Relaxed structures from a DFT study of an O vacancy near the interface of amorphous Al2O3 on amorphous InGaZn4O7

They can include metastable forms and reference structures, such as a clean host or a free molecule. Learned potentials proposed many of the starting structures, and made any amorphous part.

A reaction's end (Al52Ga11H2In11O154Zn44, charge +2), relaxed in r2SCAN:
274
Lattice="11 0 0 0 11 0 0 0 25.5228" pbc="T T T"
Zn 3.462 4.381 0.111
O 8.51 7.749 0.111
O 5.5 4.024 0.202
Ga 6.611 0.585 0.335
Zn 0.516 1.336 0.263
Zn 4.939 8.531 0.32
Al 10.611 4.559 0.442
Zn 2.142 7.03 0.474
O 7.204 9.905 0.493
Zn 10.445 7.872 0.552
In 7.475 5.845 0.675
O 3.109 8.842 0.78
O 5.924 7.264 1.413
O 2.927 5.619 1.467
O 3.934 1.906 1.638
O 10.396 1.528 1.904
Zn 8.639 2.209 1.905
O 6.884 1.381 1.966
O 7.772 3.932 2.086
O 0.82 7.601 2.124
In 7.707 8.517 2.058
O 10.789 4.485 2.213
In 5.67 3.225 2.292
Zn 4.415 6.527 2.426
O 8.509 6.577 2.482
Zn 1.312 5.704 2.651
Zn 2.353 8.939 2.681
O 1.701 10.74 2.838
O 9.528 9.351 2.926
Zn 10.786 10.833 2.862
Ga 3.052 0.995 3.022
Zn 0.33 2.782 3.25
O 4.817 4.884 3.352
Zn 10.505 7.761 3.644
O 3.761 7.936 3.636
O 6.923 9.633 3.599
In 8.916 4.878 3.658
O 4.393 0.041 3.806
Zn 6.305 0.639 3.815
O 2.175 2.471 3.789
O 5.675 2.515 4.316
O 1.917 5.503 4.494
Zn 5.28 8.941 4.452
Ga 8.619 10.026 4.575
O 10.162 3.361 4.736
In 3.35 3.894 4.747
O 10.276 0.163 4.79
Zn 5.724 5.74 4.859
O 0.912 8.415 4.915
O 9.966 6.303 4.983
Zn 2.588 7.348 5.123
O 7.678 0.452 5.331
O 7.566 5.058 5.307
Zn 0.891 10.316 5.481
O 6.314 7.404 5.551
Zn 4.275 0.5 5.697
O 8.93 8.618 5.704
In 0.339 4.826 5.789
Zn 9.437 1.578 5.932
Ga 8.083 6.896 5.926
O 4.669 4.622 6.113
O 2.435 0.237 6.208
In 6.481 3.224 6.187
O 5.093 9.776 6.189
O 1.856 3.6 6.649
In 10.692 7.924 6.689
O 3.272 7.76 6.862
Zn 6.654 10.838 6.909
O 5.38 1.477 6.992
Zn 1.576 1.669 7.076
O 8.213 2.448 7.166
Zn 5.374 8.2 7.28
O 0.585 6.155 7.448
O 0.728 9.535 7.451
Zn 2.829 9.611 7.457
O 10.74 1.499 7.581
O 8.793 6.969 7.714
Zn 4.721 5.12 8
O 6.287 4.047 8.21
Zn 2.373 6.794 8.238
O 6.772 9.626 8.412
Ga 2.013 3.855 8.529
O 5.633 6.77 8.53
Zn 4.283 1.203 8.574
Zn 9.746 2.874 8.556
Zn 0.062 10.884 8.676
Zn 7.044 2.377 8.822
O 2.602 2.136 8.882
Zn 7.325 5.63 8.883
O 3.876 10.321 8.93
Zn 10.281 5.721 8.998
O 3.149 5.145 9.13
In 8.352 8.544 9.216
O 8.823 4.48 9.334
O 0.433 4.008 9.421
O 9.549 10.164 9.71
O 2.352 7.77 9.836
O 5.734 1.4 9.928
O 8.613 2.056 10.089
Zn 5.716 10.242 10.08
O 10.446 7.175 10.254
O 1.194 10.988 10.268
O 7.551 7.065 10.428
Zn 5.54 7.278 10.397
In 2.873 9.622 10.707
Ga 8.59 0.388 10.844
In 2.182 1.712 10.985
Ga 8.462 3.689 11.122
Ga 1.094 7.284 11.057
Zn 3.494 5.117 11.236
O 4.79 8.844 11.243
O 6.636 3.915 11.328
O 7.228 10.316 11.321
Ga 5.443 2.483 11.384
Zn 0.451 4.404 11.392
Zn 10.818 10.005 11.44
O 3.739 3.197 11.502
O 3.529 0.328 11.807
O 9.646 4.952 11.835
Zn 9.001 6.953 11.752
O 4.967 6.144 11.944
O 1.732 5.789 12.041
O 1.221 8.824 12.056
O 9.789 0.426 12.224
O 0.751 2.666 12.163
O 9.429 8.646 12.662
Zn 6.497 5.304 12.766
O 8.479 2.657 12.887
Zn 4.768 7.848 12.98
Zn 7.771 9.585 13.029
O 5.674 1.625 13.113
Ga 10.209 1.997 13.147
Al 4.157 0.543 13.412
O 8.029 6.23 13.603
Zn 0.039 8.575 13.705
Zn 9.7 5.29 13.795
O 3.044 7.538 13.876
Zn 4.341 3.267 14.044
Al 2.043 6.079 14.017
Ga 7.137 2.42 14.115
Zn 1.603 2.695 14.137
O 6.363 8.319 14.107
O 2.751 4.434 14.227
O 0.265 6.661 14.248
O 3.225 1.678 14.278
O 6.205 4.07 14.323
O 4.255 9.996 14.331
O 0.235 1.264 14.434
O 10.549 3.731 14.388
O 7.225 10.638 14.608
O 1.263 9.625 14.838
Al 2.887 8.932 14.931
Al 7.599 7.311 14.961
Al 5.805 9.757 15.251
Al 0.401 0.004 15.557
O 7.809 1.885 15.774
O 9.063 7.828 15.838
Al 8.149 0.179 15.976
Al 5.92 4.759 16.047
O 4.387 5.693 15.997
O 1.883 6.017 16.019
O 9.742 10.435 15.96
Al 10.772 3.759 16.107
Al 3.005 4.419 16.134
Al 0.235 6.695 16.073
O 4.623 3.239 16.161
O 6.884 6.352 16.241
O 1.516 3.258 16.266
O 5.328 0.173 16.581
O 10.122 5.412 16.587
O 3.224 8.43 16.582
O 6.369 8.893 16.7
Al 9.766 8.966 16.945
O 7.405 4.13 16.972
O 0.961 0.509 17.071
O 0.363 8.193 17.069
Al 4.87 1.804 17.152
O 9.881 2.83 17.244
Al 3.507 6.496 17.366
Al 1.646 1.991 17.526
Al 7.968 2.522 17.538
Al 8.516 5.397 17.486
O 7.739 0.003 17.727
Al 6.409 7.451 17.787
Al 1.962 8.679 17.812
O 3.123 4.705 17.926
O 3.311 1.562 17.987
Al 6.074 10.248 17.971
O 6.196 2.335 18.277
O 5.018 6.542 18.437
O 7.737 6.568 18.585
O 2.424 7.196 18.603
O 9.504 9.425 18.649
O 1.135 2.927 18.945
O 2.252 10.035 18.875
O 8.803 1.873 19.111
Al 10.205 3.065 19.071
O 9.177 4.564 19.056
O 5.933 8.826 19.065
Al 8.918 0.106 19.227
Al 3.334 0.374 19.303
O 5.104 0.175 19.378
Al 2.554 4.164 19.451
Al 5.858 2.999 19.871
Al 10.021 8.485 20.02
O 6.493 4.647 20.13
O 1.174 5.275 20.061
Al 8.189 5.574 20.126
Al 5.214 5.873 20.054
O 4.058 2.993 20.205
O 0.732 8.393 20.151
O 10.646 0.207 20.323
Al 2.011 6.963 20.299
O 9.297 6.993 20.41
Al 1.178 10.134 20.423
Al 4.978 8.584 20.523
O 7.761 10.639 20.545
O 3.588 5.515 20.634
O 2.397 0.428 20.829
Al 6.118 0.211 20.881
O 10.514 3.047 20.91
O 3.26 8.3 20.949
O 5.827 7.126 21.176
O 6.34 1.983 21.278
Al 0.616 4.301 21.368
O 5.191 9.905 21.649
Al 10.619 1.459 21.66
O 9.587 9.108 21.685
Al 3.843 2.752 21.961
O 2.219 3.667 22.044
O 8.421 5.544 22.068
O 1.823 6.638 22.127
Al 8.908 7.389 22.069
Al 8.414 10.452 22.235
O 9.018 1.213 22.365
O 0.964 9.973 22.418
Al 3.298 5.421 22.503
Al 2.272 0.321 22.619
Al 2.913 8.118 22.72
O 3.904 1.174 22.752
Al 7.411 1.831 22.844
O 4.63 4.137 22.816
O 0.942 1.615 22.942
O 7.567 8.071 22.926
O 6.764 0.154 22.952
O 0.03 4.715 23.008
Al 5.935 7.296 23.053
H 7.093 3.47 23.248
O 4.179 6.906 23.16
O 10.231 7.157 23.311
Al 10.603 9.242 23.397
Al 5.01 10.503 23.374
Al 9.418 5.326 23.462
O 3.23 9.83 23.502
Al 0.936 6.327 23.702
Al 1.512 3.312 23.807
O 9.018 9.966 23.873
Al 5.87 4.367 24.02
O 2.313 5.107 24.082
O 6.512 5.967 24.176
O 1.879 7.845 24.215
O 5.733 8.874 24.153
Al 7.695 8.958 24.536
O 2.97 2.763 24.713
O 7.635 1.785 24.772
O 4.974 0.401 25.041
Al 2.052 9.563 25.004
H 7.742 2.676 25.13
O 9.026 4.742 25.085
O 0.24 9.434 25.11
O 0.377 3.17 25.221
O 2.099 0.336 25.392
O 0.298 6.101 25.439
Al 3.557 1.356 25.516

A reaction's end (Al52Ga11H2In11O154Zn44, charge +2), relaxed in r2SCAN:
274
Lattice="11 0 0 0 11 0 0 0 25.5228" pbc="T T T"
Al 3.599 1.355 0.032
O 8.563 7.744 0.051
Zn 3.348 4.342 0.229
Zn 0.597 1.35 0.345
O 5.419 4.14 0.292
Zn 4.973 8.523 0.341
Al 10.657 4.524 0.372
Zn 2.163 7.036 0.47
Zn 10.504 7.905 0.453
Ga 6.559 0.54 0.606
In 7.621 5.774 0.617
O 7.172 9.841 0.595
O 3.147 8.871 0.776
O 5.986 7.215 1.376
Zn 8.591 2.318 1.477
O 2.905 5.645 1.514
O 3.928 1.921 1.674
O 10.377 1.564 1.862
O 7.729 4 2.047
O 0.829 7.638 2.077
In 7.71 8.438 2.123
O 6.822 1.423 2.171
O 10.791 4.474 2.161
In 5.666 3.26 2.359
Zn 4.451 6.54 2.406
O 8.638 6.565 2.42
Zn 1.268 5.721 2.65
Zn 2.352 8.962 2.67
Zn 10.724 10.888 2.849
O 9.511 9.36 2.935
O 1.663 10.754 2.857
Ga 3.026 1.003 3.054
Zn 0.295 2.78 3.218
O 4.818 4.923 3.375
In 8.919 4.855 3.637
Zn 10.51 7.765 3.596
O 3.767 7.944 3.615
O 6.913 9.599 3.625
O 4.367 0.025 3.821
O 2.143 2.483 3.793
Zn 6.268 0.657 3.902
O 5.462 2.55 4.413
O 1.914 5.5 4.481
Zn 5.244 8.972 4.464
Ga 8.601 10.03 4.584
O 10.16 3.379 4.728
In 3.372 3.876 4.75
O 10.251 0.175 4.793
Zn 5.697 5.784 4.89
O 0.917 8.418 4.878
O 9.95 6.316 4.971
Zn 2.592 7.335 5.099
O 7.546 5.061 5.273
O 7.644 0.449 5.352
Zn 0.896 10.328 5.435
O 6.328 7.427 5.576
Zn 4.272 0.549 5.713
O 8.924 8.635 5.733
In 0.344 4.832 5.772
Zn 9.418 1.598 5.918
Ga 8.097 6.894 5.92
O 4.637 4.682 6.143
O 2.428 0.26 6.19
In 6.441 3.263 6.211
O 5.052 9.791 6.212
O 1.851 3.604 6.65
In 10.709 7.934 6.652
O 3.269 7.755 6.843
Zn 6.635 10.83 6.932
O 5.393 1.481 7.035
Zn 1.552 1.678 7.062
O 8.198 2.483 7.144
Zn 5.373 8.2 7.282
O 0.582 6.164 7.433
O 0.741 9.542 7.422
Zn 2.852 9.621 7.421
O 10.72 1.502 7.575
O 8.79 6.946 7.713
Zn 4.701 5.138 8.027
O 6.262 4.05 8.236
Zn 2.367 6.803 8.225
O 6.769 9.613 8.423
Zn 9.73 2.882 8.54
Ga 2.002 3.861 8.524
O 5.627 6.778 8.543
Zn 4.267 1.202 8.591
Zn 0.06 10.877 8.652
Zn 7.027 2.364 8.806
O 2.594 2.143 8.885
Zn 7.315 5.632 8.884
O 3.874 10.317 8.929
Zn 10.267 5.726 8.971
O 3.126 5.15 9.149
In 8.364 8.528 9.194
O 8.812 4.481 9.33
O 0.418 4.012 9.409
O 9.545 10.16 9.697
O 2.35 7.772 9.827
O 5.727 1.393 9.937
O 8.6 2.052 10.072
Zn 5.72 10.236 10.084
O 10.439 7.173 10.242
O 1.196 10.987 10.246
O 7.551 7.071 10.43
Zn 5.543 7.286 10.406
In 2.872 9.62 10.699
Ga 8.588 0.386 10.832
In 2.179 1.708 10.975
Ga 1.088 7.283 11.039
Ga 8.456 3.683 11.107
Zn 3.494 5.112 11.237
O 6.634 3.912 11.337
O 4.789 8.848 11.253
O 7.22 10.335 11.335
Ga 5.448 2.479 11.389
Zn 0.445 4.399 11.374
Zn 10.823 10.009 11.411
O 3.744 3.191 11.528
Zn 9.003 6.951 11.744
O 3.506 0.323 11.825
O 9.639 4.944 11.823
O 4.969 6.139 11.947
O 1.722 5.789 12.027
O 1.214 8.824 12.041
O 9.8 0.426 12.201
O 0.763 2.666 12.163
O 9.419 8.643 12.661
Zn 6.502 5.305 12.767
O 8.477 2.639 12.877
Zn 4.769 7.84 12.983
Zn 7.772 9.586 13.024
O 5.673 1.618 13.123
Ga 10.213 1.991 13.137
Al 4.155 0.538 13.421
O 8.036 6.227 13.609
Zn 0.037 8.588 13.683
Zn 9.702 5.276 13.775
O 3.034 7.543 13.856
Zn 4.344 3.272 14.02
Al 2.023 6.087 13.982
Ga 7.145 2.41 14.113
Zn 1.615 2.677 14.122
O 6.363 8.297 14.126
O 2.764 4.449 14.197
O 0.236 6.667 14.205
O 3.242 1.672 14.315
O 6.222 4.065 14.326
O 4.261 9.988 14.336
O 0.233 1.239 14.423
O 10.544 3.708 14.36
O 7.248 10.608 14.624
O 1.257 9.605 14.847
Al 2.887 8.923 14.923
Al 7.624 7.309 14.966
Al 5.814 9.737 15.253
Al 0.39 10.985 15.556
O 7.809 1.863 15.778
O 9.078 7.824 15.876
Al 8.159 0.158 15.997
Al 5.924 4.75 16.042
O 4.417 5.731 15.975
O 1.858 6.034 15.958
Al 0.202 6.706 16.03
O 9.75 10.411 16.017
Al 10.771 3.748 16.076
Al 2.996 4.476 16.087
O 1.524 3.273 16.223
O 4.627 3.26 16.155
O 6.957 6.324 16.267
O 10.113 5.395 16.535
O 5.359 0.148 16.572
O 3.227 8.429 16.58
O 6.372 8.873 16.711
O 7.39 4.112 17.005
Al 9.761 8.951 17.027
O 0.96 0.518 17.055
Al 4.865 1.783 17.086
O 0.354 8.162 17.09
O 9.887 2.811 17.217
Al 8.509 5.414 17.426
Al 3.567 6.533 17.366
Al 1.661 1.996 17.466
Al 7.988 2.506 17.53
Al 6.482 7.456 17.81
Al 1.943 8.651 17.8
O 7.772 10.973 17.76
O 3.315 1.525 17.932
O 3.118 4.769 17.867
Al 6.101 10.23 17.979
O 6.186 2.281 18.235
O 5.082 6.552 18.432
O 7.853 6.612 18.59
O 2.494 7.229 18.623
O 9.514 9.369 18.768
O 1.144 2.944 18.871
O 2.146 10.017 18.862
Al 10.238 3.069 19.037
O 9.211 4.564 19.008
O 8.82 1.883 19.117
O 6.046 8.812 19.1
Al 3.284 0.319 19.23
Al 8.96 0.111 19.299
O 5.042 0.065 19.371
Al 2.537 4.165 19.359
Al 5.757 3.096 19.717
O 1.232 5.293 20.027
O 3.968 3.162 20.052
O 6.5 4.691 20.077
Al 8.203 5.511 20.082
Al 5.237 5.945 20.079
O 0.71 8.336 20.202
Al 9.977 8.346 20.151
Al 2.086 6.97 20.318
O 10.624 0.324 20.422
Al 1.13 10.127 20.448
Al 5.035 8.66 20.538
O 7.722 10.76 20.582
O 3.625 5.651 20.657
O 9.202 6.883 20.681
O 2.425 0.425 20.78
Al 6.071 0.38 20.851
O 10.6 3.115 20.871
O 3.325 8.371 20.991
O 5.886 2.095 21.175
O 5.882 7.183 21.209
Al 0.747 4.332 21.366
O 9.599 9.229 21.642
Al 10.71 1.587 21.721
O 5.419 9.927 21.704
Al 4.149 2.696 21.825
O 2.34 3.692 22.03
O 1.853 6.625 22.143
Al 7.995 9.82 22.087
O 8.502 5.125 22.22
Al 8.98 6.866 22.421
O 1.043 9.979 22.365
Al 3.307 5.393 22.488
Al 2.356 0.321 22.565
O 3.982 1.141 22.734
O 4.718 4.169 22.768
Al 2.945 8.109 22.753
O 1.073 1.623 22.918
O 9.337 2.111 22.937
O 7.69 8.102 22.881
O 6.911 0.188 23.02
O 0.07 4.629 22.993
Al 5.946 7.321 23.059
H 6.746 3.127 23.237
O 4.217 6.888 23.198
Al 10.629 9.254 23.245
Al 9.383 3.988 23.259
O 10.423 7.403 23.277
Al 5.065 10.602 23.403
O 3.3 9.838 23.505
Al 0.885 6.327 23.703
Al 8.345 0.908 23.79
Al 1.664 3.302 23.771
O 8.962 10.175 23.8
H 6.931 3.012 23.974
O 2.34 5.107 24.095
O 6.588 5.991 24.14
Al 5.664 4.539 24.156
O 1.924 7.85 24.243
O 5.828 8.867 24.156
Al 7.689 8.968 24.633
O 3.107 2.764 24.701
O 9.078 4.428 25.011
O 0.232 9.517 24.998
Al 2.068 9.582 24.988
O 5.031 0.407 25.1
O 0.523 3.159 25.197
O 7.902 1.558 25.31
O 2.15 0.344 25.42
O 0.283 6.1 25.427

A reaction's end (Al52Ga11H2In11O154Zn44, charge +2), relaxed in HSE06:
274
Lattice="11 0 0 0 11 0 0 0 25.5228" pbc="T T T"
Al 3.595 1.367 0.007
O 8.549 7.768 0.024
Zn 3.544 4.442 0.089
O 5.576 4.155 0.238
Zn 4.886 8.403 0.226
Zn 0.594 1.365 0.286
Al 10.648 4.54 0.339
Zn 2.128 7.018 0.417
Zn 10.493 7.917 0.405
O 7.342 9.944 0.54
Ga 6.473 0.49 0.645
In 7.556 5.767 0.562
O 3.117 8.86 0.728
O 5.962 7.252 1.332
O 2.961 5.663 1.442
O 4.01 1.874 1.651
Zn 8.637 2.224 1.713
O 10.414 1.52 1.863
In 7.723 8.436 2.049
O 7.783 3.916 2.1
O 10.831 4.476 2.124
O 0.846 7.625 2.064
O 6.853 1.385 2.151
In 5.71 3.275 2.329
O 8.519 6.511 2.352
Zn 4.452 6.556 2.394
Zn 1.328 5.702 2.597
Zn 2.375 8.954 2.621
O 1.71 10.753 2.829
O 9.529 9.329 2.904
Zn 10.776 10.843 2.851
Ga 3.063 1.004 3.028
Zn 0.331 2.804 3.193
O 4.833 4.921 3.338
In 8.935 4.881 3.622
Zn 10.564 7.776 3.592
O 3.776 7.956 3.609
O 6.932 9.583 3.558
O 2.193 2.495 3.754
O 4.385 0.065 3.854
Zn 6.267 0.693 3.94
O 5.574 2.592 4.37
Zn 5.293 8.951 4.444
O 1.952 5.497 4.454
Ga 8.594 9.996 4.536
O 10.182 3.387 4.694
In 3.394 3.893 4.703
O 10.237 0.145 4.772
Zn 5.727 5.734 4.868
O 10.016 6.299 4.897
O 0.92 8.42 4.906
Zn 2.602 7.361 5.091
O 7.657 0.404 5.341
O 7.587 5.095 5.28
Zn 0.847 10.309 5.487
O 6.281 7.404 5.565
In 0.372 4.831 5.726
O 8.916 8.584 5.665
Zn 4.207 0.45 5.758
Zn 9.4 1.559 5.923
Ga 8.043 6.903 5.919
O 4.643 4.647 6.118
In 6.431 3.237 6.218
O 5.099 9.766 6.188
O 2.372 0.224 6.252
In 10.675 7.888 6.625
O 1.831 3.605 6.655
O 3.228 7.767 6.864
Zn 6.623 10.831 6.931
O 5.352 1.469 7.008
Zn 1.532 1.691 7.083
O 8.168 2.45 7.142
Zn 5.304 8.184 7.272
O 0.549 6.14 7.412
O 0.648 9.499 7.447
Zn 2.728 9.591 7.512
O 10.695 1.482 7.578
O 8.769 6.975 7.694
Zn 4.697 5.139 8.007
O 6.259 4.054 8.216
Zn 2.324 6.786 8.234
Zn 9.707 2.864 8.547
Ga 1.986 3.86 8.527
O 5.62 6.778 8.54
O 6.764 9.651 8.453
Zn 4.251 1.193 8.591
Zn 0.016 10.863 8.673
Zn 7.01 2.382 8.83
O 2.573 2.145 8.893
Zn 7.311 5.634 8.879
O 3.84 10.313 8.935
Zn 10.266 5.711 8.988
O 3.118 5.148 9.126
In 8.332 8.536 9.171
O 8.798 4.474 9.334
O 0.41 4.009 9.421
O 9.509 10.143 9.721
O 2.326 7.792 9.82
O 5.701 1.405 9.941
O 8.581 2.05 10.086
Zn 5.715 10.251 10.111
O 1.187 10.979 10.247
O 10.455 7.14 10.265
O 7.554 7.088 10.415
Zn 5.541 7.283 10.409
In 2.864 9.623 10.715
Ga 8.576 0.388 10.854
In 2.164 1.697 10.978
Ga 8.444 3.677 11.12
Ga 1.098 7.281 11.054
O 4.774 8.846 11.249
Zn 3.492 5.1 11.258
Ga 5.427 2.471 11.405
O 6.626 3.895 11.357
Zn 0.433 4.398 11.393
Zn 10.807 9.993 11.415
O 7.193 10.384 11.386
O 3.725 3.179 11.503
Zn 9.001 6.959 11.739
O 3.487 0.323 11.839
O 9.622 4.934 11.836
O 1.725 5.787 12.037
O 4.97 6.142 11.95
O 1.214 8.822 12.047
O 9.812 0.437 12.191
O 0.761 2.66 12.166
O 9.423 8.65 12.663
Zn 6.493 5.296 12.787
O 8.476 2.63 12.895
Zn 4.758 7.846 12.989
Zn 7.773 9.585 13.042
O 5.653 1.629 13.142
Ga 10.213 1.988 13.143
Al 4.139 0.538 13.433
O 8.025 6.237 13.62
Zn 0.043 8.581 13.695
Zn 9.692 5.282 13.789
O 3.027 7.547 13.874
Al 2.026 6.087 14.008
Ga 7.142 2.408 14.127
Zn 1.605 2.683 14.136
Zn 4.343 3.256 14.079
O 6.357 8.303 14.132
O 2.769 4.452 14.213
O 0.24 6.666 14.224
O 3.227 1.668 14.322
O 6.221 4.06 14.346
O 4.253 9.99 14.349
O 0.222 1.244 14.434
O 10.547 3.717 14.371
O 7.245 10.608 14.641
Al 2.878 8.927 14.943
O 1.253 9.615 14.86
Al 7.607 7.312 14.982
Al 5.811 9.74 15.261
Al 0.386 10.995 15.567
O 7.804 1.862 15.792
O 9.057 7.837 15.884
Al 8.15 0.158 16.014
O 4.41 5.722 15.993
O 1.856 6.031 15.971
Al 0.206 6.702 16.045
O 9.745 10.42 16.021
Al 10.772 3.759 16.084
Al 2.991 4.479 16.106
Al 5.922 4.75 16.059
O 1.522 3.282 16.231
O 4.629 3.256 16.175
O 6.937 6.326 16.275
O 10.107 5.404 16.546
O 5.363 0.151 16.576
O 3.211 8.425 16.592
O 6.352 8.867 16.716
O 7.39 4.117 17.008
Al 9.756 8.958 17.022
O 0.956 0.535 17.058
Al 4.873 1.778 17.105
O 0.344 8.16 17.093
O 9.883 2.834 17.222
Al 3.562 6.528 17.38
Al 1.663 2.006 17.47
Al 7.992 2.518 17.536
Al 8.512 5.404 17.455
Al 6.475 7.449 17.817
Al 1.931 8.644 17.814
O 7.767 10.961 17.768
O 3.315 1.53 17.935
O 3.114 4.766 17.882
Al 6.099 10.22 17.976
O 6.19 2.287 18.244
O 5.07 6.562 18.446
O 7.836 6.599 18.599
O 2.482 7.22 18.624
O 9.528 9.388 18.758
O 1.142 2.947 18.87
O 2.14 10.024 18.852
Al 10.241 3.076 19.041
O 9.201 4.562 19.022
O 8.832 1.879 19.104
O 6.053 8.81 19.104
Al 3.28 0.316 19.221
O 5.035 0.054 19.345
Al 8.965 0.115 19.294
Al 2.529 4.159 19.371
Al 5.747 3.099 19.722
O 1.237 5.289 20.031
O 3.962 3.175 20.068
O 6.49 4.687 20.077
Al 8.204 5.511 20.111
Al 5.234 5.941 20.086
Al 9.997 8.364 20.128
O 0.723 8.351 20.189
Al 2.098 6.958 20.32
O 10.629 0.333 20.426
Al 1.135 10.138 20.441
Al 5.033 8.648 20.532
O 9.218 6.911 20.639
O 7.721 10.772 20.574
O 3.628 5.663 20.677
O 2.432 0.425 20.771
Al 6.058 0.372 20.816
O 10.612 3.125 20.865
O 3.323 8.373 20.974
O 5.866 2.073 21.154
O 5.88 7.181 21.211
Al 0.74 4.354 21.384
O 9.6 9.23 21.622
Al 10.73 1.605 21.715
O 5.411 9.93 21.683
Al 4.179 2.709 21.843
O 2.327 3.712 22.048
O 8.491 5.183 22.144
O 1.845 6.63 22.131
Al 7.993 9.818 22.055
Al 8.985 6.916 22.373
O 1.05 9.991 22.353
Al 3.33 5.401 22.511
Al 2.358 0.335 22.553
O 3.978 1.15 22.745
Al 2.926 8.121 22.728
O 4.726 4.17 22.793
O 1.081 1.627 22.915
O 9.347 2.123 22.916
O 7.687 8.135 22.854
O 6.886 0.182 23.008
O 0.011 4.669 22.981
Al 5.94 7.314 23.054
Al 9.283 4.02 23.237
O 4.202 6.936 23.206
Al 10.635 9.274 23.22
O 10.409 7.433 23.263
Al 5.055 10.608 23.374
O 3.3 9.844 23.486
Al 8.318 0.928 23.682
H 7.146 3.291 23.668
Al 0.858 6.334 23.668
O 8.97 10.23 23.747
Al 1.672 3.323 23.78
Al 5.969 4.36 24.011
O 2.327 5.131 24.089
O 6.593 6.001 24.098
O 1.888 7.875 24.204
O 5.846 8.885 24.157
Al 7.7 8.997 24.594
O 3.098 2.793 24.73
H 7.492 2.512 24.964
O 9.063 4.468 25.006
O 0.216 9.546 24.975
Al 2.051 9.592 24.953
O 5.027 0.408 25.079
O 0.492 3.165 25.162
O 7.855 1.642 25.259
O 2.154 0.35 25.4
O 0.272 6.12 25.401
